Relaxed surfaces of Pd3Ge (I4/mcm)

Miller indices refer to the conventional cell with roughly a = 5.5 Å, c = 8.1 Å. A slab's termination, or an adsorbate's site, needn't be the most stable one. Unless it was free, the lattice is the bulk crystal's, which may come from another functional.

A (101) slab (4 Ge and 12 Pd atoms), relaxed in r2SCAN:
16
Lattice="5.4439 0 0 -2.7219 4.8534 0 0 0 21.5852" pbc="T T F"
Pd 4.376 0.997 7.229
Ge 0.063 3.141 7.44
Pd 2.569 3.124 7.509
Pd 1.641 0.468 7.591
Pd 1.027 4.363 9.456
Pd 0.075 1.683 9.631
Ge 2.651 1.684 9.606
Pd -1.678 3.89 9.933
Pd 1.678 2.764 11.652
Ge 0.071 0.116 11.979
Pd 2.647 0.118 11.954
Pd -1.027 2.291 12.129
Pd 1.081 1.332 13.994
Ge -0.063 3.512 14.145
Pd 2.875 3.53 14.077
Pd 3.79 0.803 14.357

A (101) slab with S added as an adsorbate (12 Ge, 36 Pd and 1 S atoms), relaxed in r2SCAN with the first 24 atoms held:
49
Lattice="-8.1658 4.8534 0 -8.1658 -4.8534 0 0 0 21.5852" pbc="T T F"
Pd -9.234 -3.856 5.979
Pd -11.956 0.997 5.979
Pd -6.512 0.997 5.979
Ge -8.103 -1.712 6.19
Ge -10.825 3.141 6.19
Ge -5.381 3.141 6.19
Pd -11.041 -1.729 6.259
Pd -5.597 -1.729 6.259
Pd -14.69 0.468 6.341
Pd -9.247 0.468 6.341
Pd -3.803 0.468 6.341
Pd -8.319 3.124 6.259
Pd -12.583 -0.49 8.206
Pd -7.139 -0.49 8.206
Pd -1.695 -0.49 8.206
Ge -10.959 -3.169 8.356
Pd -8.09 -3.171 8.381
Ge -5.515 -3.169 8.356
Pd -10.812 1.683 8.381
Ge -8.237 1.684 8.356
Pd -5.368 1.683 8.381
Pd -9.844 -0.963 8.683
Pd -4.4 -0.963 8.683
Pd -7.122 3.89 8.683
Pd -11.946 -2.088 10.389
Pd -6.456 -2.086 10.427
Pd -9.212 2.767 10.408
Ge -8.118 -4.733 10.714
Ge -10.804 0.088 10.709
Pd -8.214 0.13 10.679
Ge -5.398 0.137 10.689
Pd -2.792 0.117 10.703
Pd -13.743 0.119 10.762
Pd -9.191 -2.547 10.877
Pd -11.898 2.248 10.889
Pd -6.484 2.301 10.873
Pd -9.793 1.254 12.733
Pd -4.345 1.274 12.714
Pd -7.206 -3.321 12.81
Pd -10.877 -1.352 12.833
Ge -2.562 -1.323 12.825
Pd -8.008 3.541 12.819
Ge -13.67 -1.463 12.927
Pd -5.075 -1.309 12.897
Ge -8.443 -1.191 12.907
Pd -7.055 0.781 13.102
Pd -1.666 0.879 13.133
Pd -12.559 0.712 13.167
S -5.715 -2.849 14.49

A (101) slab with S added as an adsorbate (12 Ge, 36 Pd and 1 S atoms), relaxed in r2SCAN with the first 24 atoms held:
49
Lattice="-8.1658 4.8534 0 -8.1658 -4.8534 0 0 0 21.5852" pbc="T T F"
Pd -9.234 -3.856 5.979
Pd -11.956 0.997 5.979
Pd -6.512 0.997 5.979
Ge -8.103 -1.712 6.19
Ge -10.825 3.141 6.19
Ge -5.381 3.141 6.19
Pd -11.041 -1.729 6.259
Pd -5.597 -1.729 6.259
Pd -14.69 0.468 6.341
Pd -9.247 0.468 6.341
Pd -3.803 0.468 6.341
Pd -8.319 3.124 6.259
Pd -12.583 -0.49 8.206
Pd -7.139 -0.49 8.206
Pd -1.695 -0.49 8.206
Ge -10.959 -3.169 8.356
Pd -8.09 -3.171 8.381
Ge -5.515 -3.169 8.356
Pd -10.812 1.683 8.381
Ge -8.237 1.684 8.356
Pd -5.368 1.683 8.381
Pd -9.844 -0.963 8.683
Pd -4.4 -0.963 8.683
Pd -7.122 3.89 8.683
Pd -11.945 -2.098 10.387
Pd -6.479 -2.088 10.427
Pd -9.201 2.758 10.401
Ge -8.092 -4.738 10.717
Pd -13.673 0.133 10.686
Ge -10.823 0.105 10.7
Pd -8.218 0.114 10.687
Ge -5.392 0.11 10.75
Pd -2.819 0.121 10.741
Pd -9.196 -2.571 10.893
Pd -11.907 2.287 10.869
Pd -6.466 2.32 10.903
Pd -7.126 -3.532 12.73
Pd -9.791 1.213 12.746
Ge -2.61 -1.455 12.813
Pd -10.792 -1.315 12.816
Pd -4.484 1.466 12.762
Ge -8.282 -1.352 12.916
Pd -5.286 -1.292 12.873
Ge -13.788 -1.199 12.926
Pd -8.107 3.518 12.854
Pd -7.142 0.776 13.13
Pd -12.555 0.851 13.108
Pd -1.713 0.896 13.199
S -3.645 -0.036 14.365

A (101) slab with S added as an adsorbate (12 Ge, 36 Pd and 1 S atoms), relaxed in r2SCAN with the first 24 atoms held:
49
Lattice="-8.1658 4.8534 0 -8.1658 -4.8534 0 0 0 21.5852" pbc="T T F"
Pd -9.234 -3.856 5.979
Pd -11.956 0.997 5.979
Pd -6.512 0.997 5.979
Ge -8.103 -1.712 6.19
Ge -10.825 3.141 6.19
Ge -5.381 3.141 6.19
Pd -11.041 -1.729 6.259
Pd -5.597 -1.729 6.259
Pd -14.69 0.468 6.341
Pd -9.247 0.468 6.341
Pd -3.803 0.468 6.341
Pd -8.319 3.124 6.259
Pd -12.583 -0.49 8.206
Pd -7.139 -0.49 8.206
Pd -1.695 -0.49 8.206
Ge -10.959 -3.169 8.356
Pd -8.09 -3.171 8.381
Ge -5.515 -3.169 8.356
Pd -10.812 1.683 8.381
Ge -8.237 1.684 8.356
Pd -5.368 1.683 8.381
Pd -9.844 -0.963 8.683
Pd -4.4 -0.963 8.683
Pd -7.122 3.89 8.683
Pd -11.932 -2.086 10.41
Pd -6.517 -2.11 10.419
Pd -9.194 2.792 10.43
Pd -13.706 0.127 10.712
Pd -8.233 0.138 10.684
Ge -5.385 0.114 10.71
Pd -2.801 0.114 10.69
Ge -8.083 -4.727 10.764
Ge -10.805 0.101 10.761
Pd -11.921 2.271 10.848
Pd -9.211 -2.565 10.907
Pd -6.468 2.302 10.86
Pd -9.786 1.335 12.74
Pd -4.319 1.254 12.73
Pd -7.127 -3.401 12.84
Ge -13.502 -1.394 12.845
Pd -5.341 -1.32 12.813
Ge -2.891 -1.41 12.89
Pd -10.753 -1.349 12.856
Ge -8.254 -1.211 12.883
Pd -7.829 3.538 12.928
Pd -12.556 0.841 13.118
Pd -7.061 0.86 13.108
Pd -1.696 0.655 13.185
S -8.074 -4.563 14.621

A (101) slab (12 Ge and 36 Pd atoms), relaxed in HSE06+D4 with the first 24 atoms held:
48
Lattice="-8.1658 4.8534 0 -8.1658 -4.8534 0 0 0 21.5852" pbc="T T F"
Pd -9.234 -3.856 5.979
Pd -11.956 0.997 5.979
Pd -6.512 0.997 5.979
Ge -8.103 -1.712 6.19
Ge -10.825 3.141 6.19
Ge -5.381 3.141 6.19
Pd -11.041 -1.729 6.259
Pd -5.597 -1.729 6.259
Pd -14.69 0.468 6.341
Pd -9.247 0.468 6.341
Pd -3.803 0.468 6.341
Pd -8.319 3.124 6.259
Pd -12.583 -0.49 8.206
Pd -7.139 -0.49 8.206
Pd -1.695 -0.49 8.206
Ge -10.959 -3.169 8.356
Pd -8.09 -3.171 8.381
Ge -5.515 -3.169 8.356
Pd -10.812 1.683 8.381
Ge -8.237 1.684 8.356
Pd -5.368 1.683 8.381
Pd -9.844 -0.963 8.683
Pd -4.4 -0.963 8.683
Pd -7.122 3.89 8.683
Pd -11.963 -2.076 10.378
Pd -6.519 -2.076 10.378
Pd -9.241 2.777 10.378
Pd -13.721 0.133 10.648
Pd -8.277 0.133 10.648
Pd -2.833 0.133 10.648
Ge -8.132 -4.74 10.671
Ge -10.853 0.114 10.671
Ge -5.41 0.114 10.671
Pd -9.227 -2.588 10.81
Pd -11.949 2.266 10.81
Pd -6.505 2.266 10.81
Pd -7.087 -3.539 12.669
Ge -13.642 -1.363 12.729
Ge -8.199 -1.363 12.729
Ge -2.755 -1.363 12.729
Pd -9.808 1.314 12.669
Pd -4.365 1.314 12.669
Pd -10.71 -1.337 12.752
Pd -5.266 -1.337 12.752
Pd -7.988 3.516 12.752
Pd -12.539 0.769 13.037
Pd -7.095 0.769 13.037
Pd -1.651 0.769 13.037

A (101) slab with S added as an adsorbate (12 Ge, 36 Pd and 1 S atoms), relaxed in HSE06+D4 with the first 24 atoms held:
49
Lattice="-8.1658 4.8534 0 -8.1658 -4.8534 0 0 0 21.5852" pbc="T T F"
Pd -9.234 -3.856 5.979
Pd -11.956 0.997 5.979
Pd -6.512 0.997 5.979
Ge -8.103 -1.712 6.19
Ge -10.825 3.141 6.19
Ge -5.381 3.141 6.19
Pd -11.041 -1.729 6.259
Pd -5.597 -1.729 6.259
Pd -14.69 0.468 6.341
Pd -9.247 0.468 6.341
Pd -3.803 0.468 6.341
Pd -8.319 3.124 6.259
Pd -12.583 -0.49 8.206
Pd -7.139 -0.49 8.206
Pd -1.695 -0.49 8.206
Ge -10.959 -3.169 8.356
Pd -8.09 -3.171 8.381
Ge -5.515 -3.169 8.356
Pd -10.812 1.683 8.381
Ge -8.237 1.684 8.356
Pd -5.368 1.683 8.381
Pd -9.844 -0.963 8.683
Pd -4.4 -0.963 8.683
Pd -7.122 3.89 8.683
Pd -11.968 -2.077 10.355
Pd -6.505 -2.078 10.397
Pd -9.225 2.773 10.38
Pd -13.698 0.146 10.634
Pd -8.238 0.13 10.642
Ge -8.122 -4.737 10.664
Ge -10.858 0.115 10.65
Ge -5.424 0.106 10.689
Pd -2.844 0.147 10.673
Pd -9.22 -2.585 10.83
Pd -11.935 2.278 10.822
Pd -6.487 2.301 10.843
Pd -7.13 -3.548 12.66
Ge -2.559 -1.443 12.658
Pd -10.762 -1.325 12.744
Pd -9.797 1.213 12.681
Pd -4.47 1.433 12.676
Ge -8.228 -1.354 12.752
Pd -5.291 -1.298 12.797
Ge -13.748 -1.23 12.783
Pd -8.073 3.512 12.797
Pd -12.559 0.816 13.052
Pd -7.137 0.766 13.09
Pd -1.701 0.885 13.134
S -3.619 -0.099 14.216
